Relaxed point defects in NdZnPO (R-3m)

Each is one defect in a periodic cell, named by the atoms that it adds and removes. Nearby atoms may have rearranged, and its site needn't be the most stable one. Unless it was free, the lattice is the bulk crystal's, which may come from another functional.

One interstitial Zn atom (Nd32O32P32Zn33, charge +2), relaxed in r2SCAN:
129
Lattice="7.9573 -4.5942 -10.3764 0 9.1883 -10.3764 7.9573 4.5942 10.3764" pbc="T T T"
Zn 7.955 4.594 -20.746
Nd 7.956 4.591 -17.033
O 7.956 2.302 -16.456
O 5.972 5.74 -16.456
O 9.941 5.74 -16.456
O 7.956 4.595 -14.694
Nd 7.957 2.306 -14.081
Nd 5.972 5.744 -14.081
Nd 9.942 5.744 -14.081
P 7.962 0.06 -12.019
P 5.972 3.445 -11.997
P 9.947 3.446 -11.997
P 4.028 6.86 -12.018
P 7.96 6.887 -11.997
P 11.893 6.858 -12.019
Zn 7.968 -2.155 -11.386
Zn 2.114 7.979 -11.382
Zn 13.809 7.974 -11.39
Zn 5.952 1.164 -11.292
Zn 9.97 1.166 -11.291
Zn 3.982 4.574 -11.292
Zn 7.959 4.596 -11.292
Zn 11.936 4.573 -11.292
Zn 5.991 8.049 -11.292
Zn 9.93 8.048 -11.292
Zn 7.956 0.036 -9.486
Zn 5.97 3.448 -9.457
Zn 9.94 3.449 -9.456
Zn 4.004 6.874 -9.484
Zn 7.955 6.887 -9.457
Zn 11.904 6.873 -9.487
P 7.952 -2.31 -8.808
P 5.967 1.147 -8.76
P 9.942 1.147 -8.76
P 3.971 4.602 -8.76
P 7.954 4.598 -8.757
P 11.937 4.602 -8.76
P 1.967 8.048 -8.8
P 5.957 8.045 -8.76
P 9.95 8.044 -8.76
P 13.936 8.048 -8.8
Nd 5.964 -1.143 -6.674
Nd 9.95 -1.143 -6.673
Nd 3.98 2.294 -6.679
Nd 7.958 2.296 -6.681
Nd 11.935 2.293 -6.678
Nd 1.994 5.731 -6.675
Nd 5.969 5.738 -6.681
Nd 9.945 5.738 -6.681
Nd 13.919 5.73 -6.674
Nd 3.987 9.183 -6.676
Nd 7.957 9.182 -6.681
Nd 11.926 9.182 -6.675
O 3.984 -0.002 -6.059
O 7.957 -0.011 -6.072
O 11.932 -0.003 -6.059
O 1.991 3.449 -6.06
O 5.965 3.443 -6.062
O 9.951 3.443 -6.062
O 13.924 3.448 -6.059
O 3.968 6.896 -6.073
O 7.957 6.894 -6.062
O 11.945 6.896 -6.072
O 5.964 10.333 -6.061
O 9.949 10.333 -6.061
O 5.965 -1.145 -4.315
O 9.95 -1.145 -4.314
O 3.97 2.293 -4.303
O 7.957 2.294 -4.313
O 11.946 2.292 -4.302
O 1.99 5.741 -4.316
O 5.964 5.746 -4.313
O 9.949 5.745 -4.313
O 13.923 5.74 -4.315
O 3.982 9.191 -4.316
O 7.957 9.199 -4.303
O 11.931 9.19 -4.316
Nd 3.989 0.006 -3.7
Nd 7.958 0.006 -3.694
Nd 11.927 0.006 -3.7
Nd 1.996 3.459 -3.701
Nd 5.97 3.451 -3.694
Nd 9.945 3.45 -3.694
Nd 13.92 3.458 -3.7
Nd 3.979 6.895 -3.697
Nd 7.957 6.893 -3.695
Nd 11.935 6.895 -3.696
Nd 5.964 10.33 -3.702
Nd 9.95 10.331 -3.702
P 1.98 1.141 -1.578
P 5.964 1.145 -1.615
P 9.957 1.144 -1.615
P 13.946 1.141 -1.577
P 3.978 4.587 -1.615
P 7.96 4.59 -1.618
P 11.943 4.587 -1.615
P 5.972 8.041 -1.615
P 9.947 8.041 -1.615
P 7.962 11.497 -1.57
Zn 4.012 2.317 -0.89
Zn 7.959 2.301 -0.918
Zn 11.909 2.315 -0.892
Zn 5.974 5.74 -0.919
Zn 9.944 5.74 -0.918
Zn 7.959 9.151 -0.89
Zn 5.984 1.14 0.917
Zn 9.923 1.139 0.917
Zn 3.979 4.615 0.917
Zn 7.956 4.592 0.917
Zn 11.932 4.615 0.917
Zn 5.944 8.021 0.916
Zn 9.962 8.024 0.917
Zn 2.108 1.215 1.004
Zn 13.797 1.212 1.002
Zn 7.948 11.339 1.003
P 4.021 2.33 1.643
P 7.953 2.302 1.622
P 11.885 2.329 1.643
P 5.967 5.742 1.622
P 9.943 5.744 1.622
P 7.952 9.128 1.644
Nd 5.972 3.444 3.706
Nd 9.942 3.444 3.706
Nd 7.957 6.882 3.706
O 7.958 4.593 4.319
O 5.973 3.448 6.081
O 9.942 3.448 6.081
O 7.958 6.887 6.081
Nd 7.958 4.597 6.658

One Zn vacancy (Nd32O32P32Zn31, charge -2), relaxed in r2SCAN:
127
Lattice="7.9573 -4.5942 -10.3764 0 9.1883 -10.3764 7.9573 4.5942 10.3764" pbc="T T T"
Nd 7.958 4.589 -17.055
O 7.958 2.294 -16.442
O 5.966 5.742 -16.444
O 9.949 5.741 -16.444
O 7.956 4.595 -14.714
Nd 7.957 2.335 -14.031
Nd 5.991 5.731 -14.034
Nd 9.921 5.731 -14.034
P 7.961 0.001 -11.994
P 5.963 3.444 -12.036
P 9.955 3.444 -12.035
P 3.981 6.885 -11.994
P 7.959 6.879 -12.034
P 11.937 6.886 -11.994
Zn 7.959 -2.288 -11.299
Zn 5.953 1.191 -11.337
Zn 9.969 1.192 -11.335
Zn 4.004 4.557 -11.334
Zn 11.913 4.559 -11.336
Zn 1.997 8.036 -11.299
Zn 6.015 8.03 -11.338
Zn 9.901 8.03 -11.335
Zn 13.92 8.036 -11.299
Zn 6.088 3.515 -9.609
Zn 9.824 3.516 -9.609
Zn 7.956 6.745 -9.608
Zn 7.957 0.013 -9.46
Zn 3.986 6.883 -9.46
Zn 11.925 6.883 -9.461
P 7.955 -2.293 -8.766
P 5.968 1.178 -8.782
P 9.943 1.179 -8.781
P 3.998 4.586 -8.78
P 11.912 4.586 -8.78
P 1.986 8.043 -8.766
P 5.984 8.024 -8.781
P 9.925 8.024 -8.781
P 13.923 8.042 -8.766
P 7.955 4.593 -8.668
Nd 5.972 -1.151 -6.684
Nd 9.943 -1.151 -6.684
Nd 3.99 2.297 -6.704
Nd 7.958 2.312 -6.699
Nd 11.925 2.297 -6.703
Nd 1.994 5.739 -6.682
Nd 5.988 5.724 -6.702
Nd 9.928 5.724 -6.702
Nd 13.922 5.739 -6.682
Nd 3.981 9.177 -6.684
Nd 7.958 9.167 -6.706
Nd 11.935 9.178 -6.684
O 3.973 -0.002 -6.076
O 7.958 -0.011 -6.069
O 11.943 -0.002 -6.076
O 1.987 3.438 -6.075
O 5.951 3.432 -6.057
O 9.965 3.432 -6.058
O 13.929 3.438 -6.075
O 3.972 6.893 -6.07
O 7.958 6.908 -6.059
O 11.944 6.893 -6.07
O 5.973 10.34 -6.076
O 9.942 10.34 -6.076
O 5.958 -1.143 -4.319
O 9.955 -1.143 -4.319
O 3.965 2.289 -4.321
O 7.957 2.307 -4.317
O 11.948 2.289 -4.321
O 1.99 5.732 -4.318
O 5.978 5.735 -4.319
O 9.935 5.735 -4.319
O 13.924 5.732 -4.318
O 3.989 9.192 -4.32
O 7.956 9.2 -4.322
O 11.923 9.191 -4.32
Nd 3.983 -0.002 -3.701
Nd 7.957 -0.013 -3.676
Nd 11.93 -0.003 -3.701
Nd 5.962 3.444 -3.7
Nd 9.951 3.444 -3.7
Nd 1.987 3.457 -3.701
Nd 13.927 3.457 -3.701
Nd 3.966 6.901 -3.677
Nd 7.957 6.898 -3.702
Nd 11.947 6.901 -3.677
Nd 5.96 10.338 -3.702
Nd 9.953 10.338 -3.702
P 1.989 1.144 -1.621
P 13.93 1.144 -1.621
P 5.962 1.153 -1.624
P 9.956 1.154 -1.624
P 3.988 4.577 -1.625
P 7.96 4.589 -1.621
P 11.932 4.577 -1.624
P 5.986 8.036 -1.623
P 9.933 8.036 -1.624
P 7.959 11.483 -1.621
Zn 3.983 2.297 -0.925
Zn 7.958 2.294 -0.928
Zn 11.934 2.298 -0.925
Zn 5.969 5.742 -0.928
Zn 9.95 5.742 -0.929
Zn 7.959 9.185 -0.925
Zn 1.986 1.147 0.92
Zn 5.961 1.125 0.912
Zn 9.949 1.125 0.914
Zn 13.926 1.147 0.92
Zn 3.957 4.599 0.913
Zn 7.956 4.592 0.912
Zn 11.954 4.599 0.912
Zn 5.952 8.051 0.914
Zn 9.959 8.05 0.914
Zn 7.956 11.486 0.92
P 3.977 2.3 1.61
P 7.954 2.297 1.605
P 11.932 2.3 1.61
P 5.965 5.745 1.605
P 9.945 5.745 1.605
P 7.955 9.19 1.61
Nd 5.966 3.437 3.681
Nd 9.95 3.438 3.681
Nd 7.958 6.889 3.683
O 7.958 4.592 4.302
O 5.972 3.447 6.055
O 9.941 3.447 6.055
O 7.957 6.885 6.055
Nd 7.957 4.598 6.676
